Relaxed structures from a DFT study of Ru on Pd's site in free-standing monolayer PdSe2 (pentagonal)

They can include metastable forms and reference structures, such as a clean host or a free molecule. Learned potentials proposed many of the starting structures, and made any amorphous part.

A slab (Pd23RuSe48, charge -1, net moment 1 μB), relaxed in HSE06:
72
Lattice="17.0428 11.6918 0 -17.0428 11.6918 0 0 0 17" pbc="T T F"
Se -2.868 4.324 7.739
Se -1.264 1.382 7.776
Se 2.837 4.33 7.763
Se -6.926 7.241 7.772
Se -1.244 7.239 7.763
Se 10.125 7.237 7.751
Se 4.45 7.251 7.755
Se -8.52 10.148 7.77
Se -14.186 10.182 7.773
Se -2.848 10.158 7.769
Se 2.834 10.166 7.767
Se 8.514 10.168 7.76
Se 14.204 10.179 7.757
Se -12.631 13.111 7.754
Se -6.91 13.089 7.75
Se -1.243 13.079 7.761
Se 4.436 13.087 7.776
Se 10.113 13.084 7.77
Se -8.525 16.004 7.771
Se -2.841 16.005 7.77
Se 2.839 16.002 7.773
Se 8.511 16.008 7.76
Se -1.253 18.913 7.76
Se 4.413 18.943 7.792
Pd -0.636 3.626 8.471
Pd 5.065 3.638 8.492
Pd -9.145 6.547 8.507
Pd -3.467 6.549 8.501
Pd 2.228 6.561 8.483
Pd 7.903 6.551 8.493
Pd -11.977 9.469 8.521
Pd -6.299 9.471 8.508
Pd -0.626 9.471 8.501
Pd 5.056 9.478 8.5
Pd 10.734 9.47 8.492
Ru -14.826 12.393 8.492
Pd -9.127 12.387 8.487
Pd -3.462 12.39 8.502
Pd 2.216 12.394 8.507
Pd 7.894 12.397 8.505
Pd 13.56 12.399 8.505
Pd -6.302 15.317 8.502
Pd -0.623 15.309 8.505
Pd 5.058 15.316 8.51
Pd 10.731 15.316 8.5
Pd -3.471 18.235 8.498
Pd 2.203 18.227 8.518
Pd -0.634 21.148 8.498
Se -4.089 2.944 9.23
Se 1.575 2.912 9.215
Se 0.017 5.842 9.206
Se -5.685 5.853 9.239
Se 5.687 5.872 9.232
Se 1.592 8.782 9.236
Se 7.275 8.779 9.227
Se -11.347 11.714 9.213
Se -5.683 11.706 9.234
Se -0.004 11.7 9.236
Se 5.676 11.706 9.248
Se 11.345 11.696 9.246
Se -9.772 14.608 9.231
Se -4.083 14.622 9.24
Se 1.597 14.623 9.245
Se 7.279 14.629 9.242
Se -0.02 17.538 9.245
Se -5.693 17.551 9.24
Se 5.673 17.55 9.242
Se -4.085 20.474 9.218
Se 1.594 20.46 9.231
Se 0.019 23.368 9.232
Se -9.747 8.775 9.261
Se -4.08 8.78 9.252

A slab (Pd23RuSe48, charge -2), relaxed in r2SCAN+rVV10:
72
Lattice="16.9274 11.692 0 -16.9274 11.692 0 0 0 18" pbc="T T F"
Se -1.26 1.381 8.146
Se -2.881 4.342 8.117
Se 2.83 4.329 8.177
Se 10.073 7.231 8.219
Se -1.228 7.251 8.179
Se 4.439 7.259 8.183
Se -2.85 10.167 8.239
Se 2.803 10.177 8.206
Se 8.451 10.174 8.206
Se 14.116 10.179 8.191
Se -1.229 13.087 8.243
Se 4.413 13.102 8.246
Se 10.055 13.085 8.224
Se 8.437 16.02 8.227
Se -6.883 7.253 8.26
Se -8.492 10.147 8.327
Se -14.077 10.215 8.346
Se -12.56 13.1 8.312
Se -6.861 13.095 8.255
Se -8.486 15.993 8.288
Se -2.831 16.007 8.28
Se 2.813 16.022 8.288
Se -1.233 18.905 8.27
Se 4.391 18.967 8.354
Pd -0.644 3.621 8.864
Pd -3.443 6.552 8.95
Pd 2.22 6.556 8.918
Pd 13.464 12.402 8.944
Pd 5.03 3.645 8.998
Pd -9.081 6.544 9.047
Pd 7.852 6.554 8.984
Pd -6.256 9.471 9.034
Pd -0.625 9.471 8.964
Pd 5.019 9.483 8.959
Pd 10.662 9.47 8.967
Ru -14.727 12.394 9.005
Pd -3.439 12.39 9.013
Pd 2.201 12.394 8.995
Pd 7.841 12.398 8.981
Pd -6.261 15.318 9.033
Pd -0.618 15.305 9.033
Pd 5.027 15.317 9.028
Pd 10.658 15.317 8.965
Pd -3.45 18.234 9.014
Pd -0.629 21.143 9.005
Pd -11.882 9.474 9.138
Pd -9.063 12.386 9.06
Pd 2.182 18.232 9.078
Se 0.011 5.822 9.643
Se -4.034 2.949 9.674
Se 1.551 2.883 9.659
Se -5.642 5.844 9.737
Se 5.634 5.884 9.729
Se 1.589 8.768 9.704
Se 7.231 8.782 9.716
Se -16.894 11.687 9.696
Se -0.012 11.686 9.744
Se 5.629 11.702 9.748
Se 11.262 11.692 9.746
Se -4.04 20.486 9.712
Se -4.034 8.768 9.769
Se -5.652 11.702 9.775
Se -9.714 14.61 9.812
Se -4.048 14.614 9.79
Se 1.599 14.61 9.784
Se 7.251 14.621 9.755
Se -0.037 17.528 9.812
Se 5.63 17.536 9.816
Se -5.672 17.556 9.78
Se 1.571 20.458 9.824
Se -9.644 8.753 9.883
Se -11.265 11.714 9.859

A slab (Pd23RuSe48, charge -2, net moment 2 μB), relaxed in r2SCAN+rVV10:
72
Lattice="16.9274 11.692 0 -16.9274 11.692 0 0 0 18" pbc="T T F"
Se -1.229 1.387 8.193
Se -2.845 4.324 8.164
Se 2.811 4.339 8.215
Se -1.214 7.24 8.198
Se 10.051 7.232 8.247
Se -2.824 10.158 8.235
Se 2.8 10.173 8.243
Se 14.116 10.171 8.19
Se -12.533 13.11 8.245
Se -1.211 13.077 8.218
Se 10.041 13.084 8.236
Se -2.816 16.003 8.236
Se -1.214 18.912 8.209
Se -6.881 7.243 8.265
Se 4.433 7.26 8.253
Se -14.103 10.185 8.255
Se -8.489 10.161 8.311
Se 8.434 10.174 8.281
Se -6.869 13.085 8.275
Se 4.419 13.093 8.29
Se -8.493 16.009 8.299
Se 2.802 16.005 8.259
Se 8.429 16.024 8.281
Se 4.402 18.944 8.301
Pd -0.623 3.624 8.929
Pd 13.485 12.392 8.944
Pd 5.021 3.643 9.008
Pd -3.432 6.54 8.964
Pd 2.213 6.561 8.976
Pd 7.83 6.555 9.035
Pd -6.257 9.469 9.027
Pd -0.612 9.464 8.982
Pd 5.013 9.485 9.028
Pd 10.664 9.47 8.986
Ru -14.726 12.394 8.986
Pd -9.083 12.395 9.048
Pd -3.426 12.383 8.993
Pd 2.2 12.394 9.02
Pd 7.826 12.405 9.036
Pd -6.262 15.318 9.023
Pd -0.61 15.303 8.999
Pd 5.014 15.322 9.046
Pd 10.658 15.317 8.988
Pd -3.428 18.231 8.971
Pd 2.189 18.226 9.028
Pd -0.621 21.144 8.977
Pd -9.095 6.556 9.05
Pd -11.904 9.471 9.057
Se -4.033 2.932 9.689
Se 1.578 2.908 9.722
Se -5.645 5.85 9.749
Se 0.001 5.837 9.699
Se -4.03 8.761 9.742
Se -0.018 11.691 9.748
Se 11.276 11.702 9.732
Se -4.036 14.615 9.741
Se -4.029 20.471 9.698
Se 0.009 23.371 9.729
Se 5.614 5.869 9.79
Se -9.685 8.776 9.836
Se 1.6 8.775 9.766
Se 7.22 8.778 9.783
Se -11.301 11.71 9.785
Se -5.644 11.703 9.78
Se 5.615 11.707 9.818
Se -9.717 14.614 9.799
Se 1.602 14.617 9.791
Se 7.227 14.631 9.796
Se -0.031 17.533 9.756
Se -5.649 17.557 9.761
Se 5.613 17.552 9.815
Se 1.591 20.453 9.769

A slab (Pd23RuSe48, charge -2), relaxed in HSE06:
72
Lattice="17.0428 11.6918 0 -17.0428 11.6918 0 0 0 17" pbc="T T F"
Se -1.266 1.362 7.745
Se -2.88 4.331 7.661
Se -1.234 7.241 7.729
Se 4.459 7.248 7.735
Se 2.828 10.169 7.74
Se 8.522 10.165 7.735
Se 10.117 13.077 7.736
Se 8.506 16.017 7.72
Se 2.84 4.314 7.764
Se 10.138 7.223 7.778
Se -6.936 7.256 7.767
Se -8.532 10.146 7.84
Se -2.853 10.166 7.776
Se 14.228 10.181 7.777
Se -6.91 13.097 7.806
Se -1.247 13.088 7.798
Se 4.428 13.098 7.758
Se -8.531 15.988 7.847
Se 2.833 16.019 7.812
Se -14.171 10.229 7.902
Se -12.677 13.108 7.876
Se -2.839 16.009 7.858
Se -1.256 18.902 7.851
Se 4.391 18.975 7.864
Pd -0.645 3.615 8.415
Pd 10.729 15.316 8.448
Pd 5.057 3.643 8.538
Pd -9.144 6.545 8.518
Pd -3.464 6.549 8.453
Pd 2.236 6.554 8.458
Pd 7.907 6.553 8.511
Pd -6.297 9.471 8.533
Pd -0.627 9.469 8.484
Pd 5.053 9.482 8.466
Pd 10.735 9.47 8.492
Pd -3.461 12.388 8.541
Pd 2.217 12.392 8.502
Pd 7.895 12.398 8.466
Pd 13.558 12.404 8.488
Pd 5.058 15.32 8.506
Pd -11.968 9.478 8.635
Ru -14.831 12.396 8.571
Pd -9.124 12.383 8.564
Pd -6.303 15.316 8.575
Pd -0.619 15.305 8.574
Pd -3.476 18.236 8.574
Pd 2.194 18.233 8.596
Pd -0.626 21.143 8.566
Se 1.545 2.881 9.207
Se -4.085 2.96 9.168
Se -5.675 5.845 9.196
Se 0.025 5.824 9.159
Se 5.688 5.89 9.238
Se -4.073 8.768 9.248
Se 1.591 8.777 9.205
Se 7.269 8.787 9.202
Se -16.993 11.682 9.244
Se 0.004 11.688 9.241
Se 5.679 11.709 9.213
Se 11.336 11.702 9.235
Se 7.288 14.628 9.203
Se -4.085 20.492 9.241
Se -9.722 8.753 9.339
Se -11.331 11.719 9.334
Se -5.679 11.699 9.272
Se -9.793 14.598 9.309
Se -4.085 14.611 9.31
Se 1.61 14.612 9.275
Se -0.022 17.528 9.334
Se 5.675 17.546 9.259
Se -5.704 17.558 9.307
Se 1.591 20.463 9.333

A slab (Pd23RuSe48, charge +1, net moment 3 μB), relaxed in rev-vdW-DF2:
72
Lattice="17.0348 11.7633 0 -17.0348 11.7633 0 0 0 18" pbc="T T F"
Se -2.882 4.345 8.248
Se 2.86 4.376 8.193
Se -6.912 7.281 8.249
Se -1.265 7.301 8.178
Se 4.45 7.305 8.211
Se -8.525 10.233 8.25
Se -2.864 10.236 8.201
Se 2.842 10.24 8.195
Se 8.508 10.231 8.245
Se -6.909 13.168 8.238
Se -1.243 13.168 8.198
Se 4.451 13.174 8.235
Se -8.521 16.118 8.229
Se -2.862 16.109 8.226
Se 2.835 16.105 8.244
Se -1.243 19.04 8.249
Se -1.257 1.417 8.293
Se 10.122 7.292 8.256
Se 14.155 10.213 8.277
Se -12.586 13.156 8.252
Se 10.119 13.174 8.264
Se 8.505 16.102 8.267
Se 4.449 19.04 8.283
Se -14.211 10.252 8.361
Pd 2.211 6.603 8.943
Pd -0.645 3.67 9.002
Pd 5.071 3.655 8.988
Pd -9.136 6.582 9.031
Pd -3.471 6.591 9.006
Pd 7.893 6.594 9.007
Pd -6.3 9.526 9.007
Pd -0.631 9.534 8.95
Pd 5.06 9.536 8.996
Pd 10.728 9.528 9.036
Pd -9.13 12.474 9.028
Pd -3.465 12.471 8.99
Pd 2.217 12.469 8.981
Pd 7.892 12.467 9.024
Pd -6.301 15.406 9.009
Pd -0.631 15.401 8.984
Pd 5.057 15.406 9.03
Pd 10.731 15.412 9.046
Pd -3.468 18.345 9.024
Pd 2.214 18.334 9.034
Pd -0.65 21.266 9.046
Pd -11.97 9.514 9.058
Pd 13.565 12.46 9.053
Ru -14.729 12.466 9.246
Se 1.598 2.965 9.686
Se -0.025 5.925 9.721
Se 1.599 8.839 9.721
Se -16.99 11.739 9.736
Se -0.016 11.766 9.736
Se -4.079 2.945 9.816
Se -5.691 5.895 9.803
Se 5.663 5.897 9.754
Se -9.734 8.823 9.795
Se -4.067 8.838 9.764
Se 7.282 8.835 9.788
Se -11.351 11.761 9.796
Se -5.683 11.767 9.78
Se 5.66 11.77 9.786
Se 11.332 11.769 9.81
Se -9.74 14.727 9.781
Se -4.072 14.707 9.777
Se 1.592 14.697 9.765
Se 7.279 14.702 9.81
Se -5.693 17.641 9.79
Se -0.021 17.626 9.783
Se 5.677 17.638 9.818
Se 1.57 20.547 9.82
Se -4.09 20.576 9.822

A slab (Pd23RuSe48, net moment 2 μB), relaxed in rev-vdW-DF2:
72
Lattice="17.0348 11.7633 0 -17.0348 11.7633 0 0 0 18" pbc="T T F"
Se -2.871 4.337 8.23
Se 2.855 4.378 8.181
Se -6.917 7.28 8.212
Se -1.249 7.29 8.173
Se 4.455 7.307 8.192
Se 10.128 7.297 8.222
Se -8.525 10.226 8.191
Se -2.856 10.231 8.171
Se 2.838 10.241 8.195
Se 8.508 10.236 8.237
Se -12.606 13.172 8.178
Se -6.905 13.175 8.175
Se -1.236 13.173 8.182
Se 4.449 13.177 8.242
Se -8.52 16.121 8.192
Se -2.85 16.117 8.214
Se 8.502 16.104 8.245
Se -1.255 1.39 8.269
Se -14.213 10.241 8.326
Se 14.179 10.232 8.273
Se 10.12 13.169 8.259
Se 2.834 16.108 8.252
Se 4.435 19.043 8.276
Se -1.241 19.052 8.259
Pd 5.073 3.655 8.938
Pd 2.222 6.603 8.942
Pd -0.629 9.529 8.939
Pd -0.638 3.654 8.978
Pd -9.139 6.586 9.002
Pd -3.466 6.588 8.976
Pd 7.898 6.593 8.977
Pd -11.967 9.522 9.017
Pd -6.299 9.527 8.958
Pd 5.056 9.536 8.988
Pd 10.729 9.529 9.018
Ru -14.819 12.469 9.006
Pd -9.124 12.471 8.956
Pd -3.462 12.468 8.951
Pd 2.215 12.469 8.981
Pd 7.892 12.47 9.021
Pd 13.553 12.468 9.039
Pd -6.299 15.409 8.966
Pd -0.627 15.402 8.984
Pd 5.058 15.409 9.029
Pd 10.729 15.412 9.021
Pd -3.469 18.347 9.01
Pd 2.207 18.335 9.041
Pd -0.642 21.283 9.061
Se 1.606 2.936 9.672
Se -0.006 5.9 9.709
Se 5.671 5.89 9.73
Se -4.071 8.836 9.728
Se 1.595 8.835 9.718
Se -11.347 11.783 9.734
Se -5.687 11.769 9.72
Se -0.019 11.763 9.721
Se -9.747 14.707 9.724
Se -4.076 14.701 9.74
Se 0.002 0.002 9.829
Se -4.083 2.951 9.797
Se -5.688 5.896 9.766
Se -9.732 8.834 9.757
Se 7.278 8.824 9.765
Se 5.664 11.767 9.785
Se 11.332 11.764 9.81
Se 1.593 14.696 9.771
Se 7.284 14.707 9.799
Se -5.698 17.641 9.762
Se -0.025 17.627 9.789
Se 5.679 17.646 9.803
Se -4.087 20.58 9.799
Se 1.576 20.556 9.814

A slab (Pd23RuSe48, charge -1, net moment 1 μB), relaxed in rev-vdW-DF2:
72
Lattice="17.0348 11.7633 0 -17.0348 11.7633 0 0 0 18" pbc="T T F"
Se -1.253 1.404 8.244
Se -2.872 4.357 8.199
Se 2.832 4.365 8.208
Se -6.916 7.293 8.232
Se -1.239 7.291 8.222
Se 4.452 7.304 8.198
Se 10.129 7.286 8.215
Se -8.525 10.219 8.247
Se -2.856 10.228 8.235
Se 2.825 10.237 8.213
Se 8.508 10.236 8.21
Se 14.2 10.243 8.233
Se -12.633 13.19 8.222
Se -6.906 13.174 8.228
Se -1.24 13.167 8.229
Se 4.439 13.176 8.228
Se 10.118 13.171 8.222
Se -8.528 16.107 8.238
Se -2.847 16.11 8.249
Se 2.828 16.11 8.243
Se 8.501 16.114 8.213
Se -14.191 10.256 8.269
Se -1.242 19.037 8.252
Se 4.418 19.061 8.266
Pd -0.636 3.654 8.974
Pd 5.061 3.663 8.976
Pd -9.139 6.585 9.003
Pd -3.467 6.589 8.997
Pd 2.227 6.603 8.964
Pd 7.899 6.592 8.983
Pd -11.969 9.521 9.031
Pd -6.296 9.528 9.01
Pd -0.626 9.53 8.992
Pd 5.053 9.538 8.978
Pd 10.73 9.528 8.985
Ru -14.82 12.469 9.004
Pd -9.125 12.465 9.001
Pd -3.462 12.466 9.006
Pd 2.215 12.469 8.996
Pd 7.892 12.472 8.987
Pd 13.555 12.474 8.999
Pd -6.301 15.41 9.009
Pd -0.624 15.4 9.015
Pd 5.056 15.408 9.003
Pd 10.725 15.411 8.989
Pd -3.47 18.346 9.011
Pd 2.202 18.335 9.035
Pd -0.631 21.276 9.025
Se 1.586 2.919 9.737
Se 0.012 5.879 9.736
Se 5.672 5.903 9.745
Se 7.276 8.829 9.743
Se -4.081 2.956 9.754
Se -5.69 5.882 9.767
Se -9.733 8.817 9.802
Se -4.071 8.825 9.784
Se 1.601 8.83 9.752
Se -17.008 11.748 9.784
Se -11.351 11.771 9.761
Se -5.688 11.768 9.775
Se -0.009 11.764 9.764
Se 5.669 11.771 9.763
Se 11.335 11.764 9.769
Se -9.769 14.696 9.767
Se -4.078 14.703 9.783
Se 1.604 14.701 9.779
Se 7.285 14.71 9.76
Se -0.023 17.633 9.798
Se 5.669 17.646 9.777
Se -5.7 17.652 9.778
Se -4.079 20.594 9.759
Se 1.596 20.572 9.795
